Relaxed surfaces of Mg3NF3 (Pm-3m)

Miller indices refer to the conventional cell with roughly a = 4.2 Å. A slab's termination, or an adsorbate's site, needn't be the most stable one. Unless it was free, the lattice is the bulk crystal's, which may come from another functional.

A (100) slab (12 F, 12 Mg and 4 N atoms), relaxed in r2SCAN with the first 14 atoms held:
28
Lattice="4.2054 0 0 0 4.2054 0 0 0 29.0391" pbc="T T F"
F 2.103 0 11.365
F 0 2.103 11.365
Mg 2.103 2.103 11.365
F 0 0 13.468
Mg 2.103 0 13.468
Mg 0 2.103 13.468
N 2.103 2.103 13.468
F 2.103 0 15.571
F 0 2.103 15.571
Mg 2.103 2.103 15.571
F 0 0 17.674
Mg 2.103 0 17.674
Mg 0 2.103 17.674
N 2.103 2.103 17.674
F 2.103 0 7.137
F 0 2.103 7.137
Mg 2.103 2.103 7.235
F 0 0 9.274
Mg 2.103 0 9.252
Mg 0 2.103 9.252
N 2.103 2.103 9.273
F 2.103 0 19.78
F 0 2.103 19.78
Mg 2.103 2.103 19.777
Mg 2.103 0 21.897
Mg 0 2.103 21.897
N 2.103 2.103 21.87
F 0 0 22.1

A (100) slab (24 F, 24 Mg and 8 N atoms), relaxed in r2SCAN:
56
Lattice="4.2054 0 0 0 8.4109 0 0 0 31.1418" pbc="T T F"
F 0 1.907 7.019
F 2.103 4.063 7.006
Mg 2.103 2.231 7.158
Mg 2.103 4.338 8.954
F 0 4.209 9.095
F 0 0.003 9.228
Mg 0 2.099 9.191
N 2.103 2.06 9.17
Mg 0 6.322 9.313
N 2.103 6.347 9.33
Mg 2.103 8.369 9.398
F 0 2.131 11.292
Mg 2.103 2.171 11.332
F 2.103 0.056 11.393
F 2.103 4.186 11.364
Mg 2.103 6.233 11.392
F 0 6.291 11.402
Mg 0 2.109 13.449
F 0 0.011 13.46
Mg 2.103 0.01 13.456
N 2.103 2.114 13.453
F 0 4.209 13.475
Mg 2.103 4.208 13.479
Mg 0 6.316 13.487
N 2.103 6.311 13.482
F 2.103 0.007 15.563
F 0 2.109 15.557
Mg 2.103 2.109 15.56
F 2.103 4.212 15.578
F 0 6.315 15.585
Mg 2.103 6.314 15.582
F 0 0.004 17.667
Mg 2.103 0.002 17.662
Mg 0 2.111 17.655
N 2.103 2.105 17.66
F 0 4.216 17.682
Mg 2.103 4.215 17.685
Mg 0 6.315 17.693
N 2.103 6.32 17.689
Mg 2.103 2.027 19.75
F 0 2.085 19.74
F 2.103 4.261 19.749
F 0 6.337 19.85
Mg 2.103 6.377 19.81
F 2.103 8.391 19.778
Mg 2.103 4.164 21.744
Mg 0 2.116 21.828
N 2.103 2.142 21.812
F 0 4.209 21.914
F 0 0.004 22.046
Mg 0 6.304 21.951
N 2.103 6.266 21.972
Mg 2.103 0.133 22.188
Mg 2.103 6.437 23.984
F 0 6.113 24.123
F 2.103 8.268 24.136

A (310) slab (24 F, 24 Mg and 8 N atoms), relaxed in r2SCAN with the first 24 atoms held:
56
Lattice="4.2054 0 0 0 13.2988 0 0 0 26.2889" pbc="T T F"
F 2.103 1.33 11.15
Mg 0 7.979 11.15
N 2.103 7.979 11.15
F 0 5.984 11.815
Mg 2.103 5.984 11.815
F 0 12.634 11.815
Mg 2.103 12.634 11.815
Mg 0 3.99 12.48
N 2.103 3.99 12.48
F 2.103 10.639 12.48
F 0 1.995 13.144
Mg 2.103 1.995 13.144
F 0 8.644 13.144
Mg 2.103 8.644 13.144
Mg 0 0 13.809
N 2.103 0 13.809
F 2.103 6.649 13.809
F 0 4.655 14.474
Mg 2.103 4.655 14.474
F 0 11.304 14.474
Mg 2.103 11.304 14.474
F 2.103 2.66 15.139
Mg 0 9.309 15.139
N 2.103 9.309 15.139
F 2.103 12.932 7.233
F 0 11.071 7.906
Mg 2.103 11.112 7.907
F 2.103 9.181 8.476
Mg 2.103 0.356 8.993
F 0 0.577 9.099
F 0 7.261 9.162
Mg 2.103 7.308 9.223
F 2.103 5.306 9.8
Mg 0 11.88 9.818
N 2.103 11.862 9.871
F 0 3.351 10.462
F 0 9.93 10.548
Mg 2.103 9.931 10.513
Mg 2.103 3.435 10.56
F 0 0.692 15.803
Mg 2.103 0.68 15.805
Mg 2.103 7.263 15.754
F 0 7.337 15.882
N 2.103 5.323 16.445
F 2.103 12.027 16.374
Mg 0 5.328 16.484
F 0 9.959 17.11
Mg 2.103 10.186 17.141
Mg 2.103 3.359 17.152
F 0 3.447 17.343
Mg 0 1.392 17.801
N 2.103 1.397 17.772
Mg 2.103 12.801 18.6
F 0 12.896 18.787
N 2.103 10.825 19.049
Mg 0 10.762 19.167

A (110) slab (12 F, 12 Mg and 4 N atoms), relaxed in r2SCAN:
28
Lattice="4.2054 0 0 0 5.9474 0 0 0 26.2148" pbc="T T F"
F 0 4.532 6.997
Mg 2.103 4.472 7.391
F 2.103 3.038 8.619
Mg 0 5.936 8.715
N 2.103 5.916 8.704
F 0 1.535 10.042
Mg 2.103 1.578 9.972
F 0 4.462 10.171
Mg 2.103 4.489 10.229
Mg 0 2.928 11.625
N 2.103 2.932 11.605
F 2.103 5.898 11.66
F 0 1.423 13.079
Mg 2.103 1.416 13.058
F 0 4.397 13.136
Mg 2.103 4.39 13.157
F 2.103 2.924 14.555
Mg 0 5.901 14.59
N 2.103 5.906 14.609
F 0 1.488 16.044
Mg 2.103 1.515 15.985
F 0 4.509 16.173
Mg 2.103 4.552 16.242
N 2.103 2.942 17.511
Mg 0 2.962 17.499
F 2.103 0.064 17.596
Mg 2.103 1.498 18.824
F 0 1.558 19.218

A (210) slab (18 F, 18 Mg and 6 N atoms), relaxed in r2SCAN with the first 14 atoms held:
42
Lattice="4.2054 0 0 0 9.4037 0 0 0 24.664" pbc="T T F"
F 0 0 10.921
Mg 2.103 0 10.921
Mg 0 4.702 10.921
N 2.103 4.702 10.921
F 0 2.821 11.862
Mg 2.103 2.821 11.862
F 2.103 7.523 11.862
Mg 0 0.94 12.802
N 2.103 0.94 12.802
F 0 5.642 12.802
Mg 2.103 5.642 12.802
F 2.103 3.761 13.743
F 0 8.463 13.743
Mg 2.103 8.463 13.743
Mg 0 2.788 7.132
F 0 7.535 7.055
N 2.103 2.746 7.208
Mg 2.103 7.38 7.327
F 0 0.877 8.114
Mg 2.103 1.041 8.219
F 2.103 5.721 8.167
Mg 2.103 3.874 8.915
F 0 3.859 9.011
Mg 0 8.484 9.023
N 2.103 8.483 9.006
F 0 6.643 9.988
Mg 2.103 6.579 10.039
F 2.103 1.831 10.073
F 0 1.828 14.65
Mg 2.103 2.03 14.616
N 2.103 6.645 14.728
Mg 0 6.611 14.798
F 0 4.705 15.701
Mg 2.103 4.754 15.877
N 2.103 2.754 16.474
F 0 7.559 16.538
Mg 0 2.837 16.561
Mg 2.103 7.419 16.784
F 2.103 5.707 17.538
F 2.103 9.026 17.773
Mg 2.103 1.46 17.961
F 0 1.702 18.248
